Relaxed structures: R-3c Al2O3(0001) on P63/mmc MoTe2(0001)

4 cells of Al2O3(0001) on 7 of MoTe2(0001), with [2-1-10] along [5-4-10]; the film is strained by −1.2% and −1.2% in the plane and +0.7% along its normal. The learned potential PET-MAD placed the film on the substrate, for up to three pairs of terminations. DFT then relaxed up to 6 Å on each side of the interface, with the rest of the substrate held and the rest of the film rigid, and the same atoms of each slab alone.

The strained slab of R-3c Al2O3(0001) alone (64 Al and 96 O atoms), relaxed in r2SCAN+rVV10:
160
Lattice="-1.7729 9.2123 0 -7.0916 -6.1415 0 0 0 28.8" pbc="T T F"
Al -7.937 -1.671 6.596
Al -4.391 1.4 6.596
Al -8.823 2.935 6.596
Al -5.277 6.006 6.596
O -5.067 -2.624 6.786
O -6.651 -0.609 6.786
O -4.114 -0.245 6.786
O -1.522 0.447 6.786
O -5.954 1.982 6.786
O -3.105 2.462 6.786
O -0.568 2.826 6.786
O -7.537 3.998 6.786
O -5 4.361 6.786
O -2.408 5.053 6.786
O -3.992 7.068 6.786
O -1.454 7.432 6.786
Al -6.164 -3.718 7.688
Al -2.618 -0.648 7.688
Al -7.05 0.888 7.687
Al -3.505 3.959 7.687
Al -5.277 -1.159 7.943
Al -1.731 1.912 7.943
Al -6.164 3.447 7.944
Al -2.618 6.518 7.944
O -7.27 -4.674 8.952
O -6.438 -2.283 8.952
O -3.724 -1.603 8.952
O -8.156 -0.068 8.952
O -5.67 0.408 8.951
O -2.893 0.788 8.952
O -7.325 2.323 8.952
O -4.61 3.003 8.952
O -2.124 3.479 8.952
O -6.556 5.014 8.952
O -3.779 5.394 8.952
O -3.01 8.085 8.952
Al -7.936 -1.671 9.836
Al -4.391 1.4 9.836
Al -8.823 2.935 9.836
Al -5.277 6.006 9.836
Al -6.163 -3.718 10.281
Al -2.618 -0.648 10.281
Al -7.05 0.888 10.282
Al -3.504 3.959 10.282
O -7.665 -3.086 11.141
O -4.865 -2.735 11.141
O -6.847 -0.729 11.14
O -4.119 -0.015 11.141
O -1.319 0.336 11.141
O -8.551 1.52 11.141
O -5.751 1.871 11.141
O -3.301 2.342 11.14
O -7.734 3.877 11.14
O -5.005 4.591 11.141
O -2.205 4.942 11.141
O -4.188 6.948 11.14
Al -5.277 -1.159 11.993
Al -1.731 1.911 11.993
Al -6.163 3.447 11.993
Al -2.618 6.518 11.993
Al -7.936 -1.671 12.461
Al -4.39 1.4 12.461
Al -8.823 2.935 12.461
Al -5.277 6.006 12.461
O -6.365 -2.102 13.314
O -3.916 -1.631 13.314
O -5.549 0.254 13.314
O -2.82 0.969 13.314
O -0.37 1.44 13.314
O -7.252 2.505 13.314
O -4.803 2.975 13.314
O -2.003 3.325 13.314
O -6.435 4.861 13.314
O -3.706 5.575 13.314
O -1.257 6.046 13.314
O -2.889 7.931 13.314
Al -6.163 -3.718 14.166
Al -2.617 -0.647 14.166
Al -7.049 0.888 14.166
Al -3.504 3.959 14.166
Al -5.277 -1.159 14.635
Al -1.731 1.912 14.635
Al -6.163 3.447 14.635
Al -2.617 6.518 14.635
O -7.524 -3.247 15.488
O -5.074 -2.776 15.487
O -6.778 -0.527 15.487
O -3.978 -0.176 15.488
O -1.529 0.295 15.487
O -8.411 1.36 15.488
O -5.961 1.83 15.487
O -3.232 2.544 15.487
O -7.665 4.079 15.487
O -4.865 4.43 15.488
O -2.415 4.901 15.487
O -4.119 7.15 15.487
Al -7.936 -1.671 16.34
Al -4.391 1.4 16.34
Al -8.823 2.935 16.34
Al -5.277 6.006 16.34
Al -6.163 -3.718 16.808
Al -2.618 -0.647 16.808
Al -7.05 0.888 16.808
Al -3.504 3.959 16.808
O -7.322 -4.864 17.66
O -6.575 -2.143 17.661
O -3.776 -1.793 17.66
O -8.208 -0.257 17.66
O -5.479 0.457 17.66
O -3.03 0.928 17.661
O -7.462 2.463 17.661
O -4.662 2.813 17.66
O -1.933 3.528 17.66
O -6.366 5.064 17.66
O -3.916 5.534 17.661
O -2.82 8.134 17.66
Al -5.277 -1.159 18.518
Al -1.731 1.911 18.518
Al -6.163 3.447 18.518
Al -2.617 6.518 18.518
Al -7.936 -1.671 18.966
Al -4.39 1.399 18.966
Al -8.823 2.935 18.966
Al -5.277 6.006 18.966
O -5.002 -2.596 19.847
O -6.659 -0.679 19.847
O -4.17 -0.204 19.847
O -1.456 0.474 19.847
O -5.889 2.01 19.847
O -3.113 2.391 19.847
O -0.624 2.867 19.847
O -7.545 3.927 19.847
O -5.057 4.402 19.847
O -2.343 5.081 19.847
O -3.999 6.998 19.847
O -1.511 7.473 19.847
Al -6.164 -3.719 20.853
Al -2.618 -0.648 20.853
Al -7.05 0.888 20.853
Al -3.505 3.958 20.853
Al -5.277 -1.16 21.108
Al -1.732 1.911 21.108
Al -6.164 3.446 21.108
Al -2.618 6.517 21.108
O -7.326 -4.633 22.011
O -6.376 -2.255 22.012
O -3.78 -1.563 22.011
O -8.212 -0.027 22.011
O -5.676 0.339 22.011
O -2.83 0.816 22.012
O -7.262 2.351 22.012
O -4.666 3.043 22.011
O -2.131 3.409 22.011
O -6.563 4.945 22.011
O -3.716 5.422 22.012
O -3.017 8.015 22.011
Al -7.937 -1.671 22.23
Al -4.391 1.4 22.23
Al -8.824 2.935 22.23
Al -5.278 6.006 22.23
